Relaxed structures from a DFT study of the aqueous cleavage of the Si-O bond of SiF3-OGe(OH)3 (a cluster model of SiGe's oxide) by acid hydrolysis with H3O⁺; 3 further explicit waters

They can include metastable forms and fragments. Learned potentials proposed many of the starting structures.

The reactants' complex (3 F, 1 Ge, 12 H, 8 O and 1 Si atoms, charge +1, singlet), relaxed in B3LYP-D4 in a continuum of water:
25
pbc="F F F"
O 0.695 1.351 1.808
Ge 1.886 0.784 0.609
O 2.028 1.741 -0.847
O 3.519 0.668 1.249
O 1.22 -0.834 0.281
Si 0.784 -1.895 -0.805
F -0.7 -1.727 -1.333
F 1.694 -1.789 -2.108
F 0.954 -3.381 -0.286
O -0.197 1.516 -2.384
O -1.194 -2.21 1.521
O -1.698 0.324 1.493
O -2.415 1.052 -0.818
H 0.78 2.29 2.044
H 1.216 1.692 -1.42
H 3.55 0.287 2.143
H -0.068 0.823 -3.053
H -0.352 2.327 -2.896
H -0.809 0.768 1.656
H -0.795 -2.491 2.36
H -1.974 -2.777 1.41
H -1.531 -0.683 1.515
H -1.998 0.592 0.53
H -2.964 0.387 -1.262
H -1.63 1.185 -1.405

The products' complex (3 F, 1 Ge, 12 H, 8 O and 1 Si atoms, charge +1, singlet), relaxed in B3LYP-D4 in a continuum of water:
25
pbc="F F F"
O 2.362 1.581 2.471
Ge 1.374 0.524 1.458
O 1.638 -1.222 1.761
O -0.32 0.812 1.936
O 1.72 0.821 -0.24
Si -1.342 2.003 -1.745
F -1.186 2.711 -0.332
F -0.067 2.373 -2.612
F -2.566 2.718 -2.461
O 0.762 -1.201 -1.913
O -1.527 0.429 -1.661
O 0.041 -2.534 0.155
O -1.922 -0.883 0.549
H 3.297 1.587 2.206
H 1.621 -1.462 2.703
H -0.614 1.72 1.748
H 1.159 -1.561 -2.722
H -0.053 -0.728 -2.176
H 0.363 -2.138 -0.734
H -1.777 -0.073 -0.818
H 1.459 0.08 -0.838
H -0.823 -2.031 0.342
H 0.692 -2.172 0.841
H -1.483 -0.27 1.194
H -2.808 -1.084 0.889

An intermediate (3 F, 1 Ge, 12 H, 8 O and 1 Si atoms, charge +1, singlet), relaxed in B3LYP-D4 in a continuum of water:
25
pbc="F F F"
O 0.409 -1.604 -1.249
Ge 1.322 -0.102 -1.567
O 2.344 -0.172 -3
O 2.44 0.069 -0.182
O 0.146 1.174 -1.682
Si -1.264 1.781 -1.067
F -0.605 1.928 0.537
F -2.05 1.727 -2.56
F -1.419 3.407 -1.059
O -2.393 0.723 -0.394
O -1.475 -1.505 0.541
O -0.217 -1.332 2.846
O 1.131 0.713 1.954
H 0.962 -2.405 -1.252
H 1.847 -0.078 -3.83
H 3.185 0.67 -0.355
H -3.084 0.448 -1.017
H 1.75 0.4 1.209
H -1.885 -0.605 0.284
H -1.056 -1.439 1.457
H -0.721 -1.646 -0.124
H 0.675 -0.1 2.354
H 0.289 -2.137 3.053
H 0.417 1.227 1.468
H -0.748 -1.141 3.639

An intermediate (3 F, 1 Ge, 12 H, 8 O and 1 Si atoms, charge +1, singlet), relaxed in B3LYP-D4 in a continuum of water:
25
pbc="F F F"
O -1.043 -1.333 1.735
Ge -0.646 -1.905 0.09
O -0.387 -3.644 -0.02
O -1.882 -1.446 -1.097
O 0.767 -0.912 -0.24
Si 1.555 -0.374 -1.565
F 0.824 -1.405 -2.644
F 3.035 -0.869 -1.995
F 1.02 0.953 -2.321
O -2.212 1.299 -0.83
O 2.49 0.764 -0.357
O 1.164 2.164 1.45
O -1.316 1.292 1.533
H -1.767 -1.822 2.164
H 0.203 -3.987 0.674
H -2.69 -1.984 -1.052
H -1.681 1.347 0.553
H -2.168 0.343 -1.066
H -1.607 1.744 -1.446
H 3.186 1.336 -0.725
H 1.97 1.307 0.312
H 1.207 3.119 1.267
H 1.596 2.051 2.315
H -1.247 0.309 1.739
H -0.372 1.653 1.524

An intermediate (3 F, 1 Ge, 12 H, 8 O and 1 Si atoms, charge +1, singlet), relaxed in B3LYP-D4 in a continuum of water:
25
pbc="F F F"
O -0.965 2.012 -0.223
Ge 0.07 1.242 -1.447
O -0.424 1.48 -3.117
O 1.714 1.816 -1.219
O -0.018 -0.493 -0.95
Si -1.435 -1.661 -1.005
F -2.172 -0.559 -1.956
F -0.433 -2.743 -1.674
F -2.735 -2.692 -1.123
O -1.519 -1.549 0.652
O -0.887 0.589 1.972
O 1.883 -1.298 0.383
O 1.632 0.357 2.547
H -1.002 2.983 -0.273
H -1.275 1.051 -3.319
H 2.299 1.612 -1.969
H -2.202 -2.093 1.076
H 2.123 1.195 2.5
H 0.093 0.524 2.246
H -1.132 -0.291 1.524
H -0.94 1.27 1.229
H 2.73 -1.185 -0.078
H 1.923 -0.718 1.183
H 1.827 -0.011 3.426
H 0.846 -0.839 -0.385
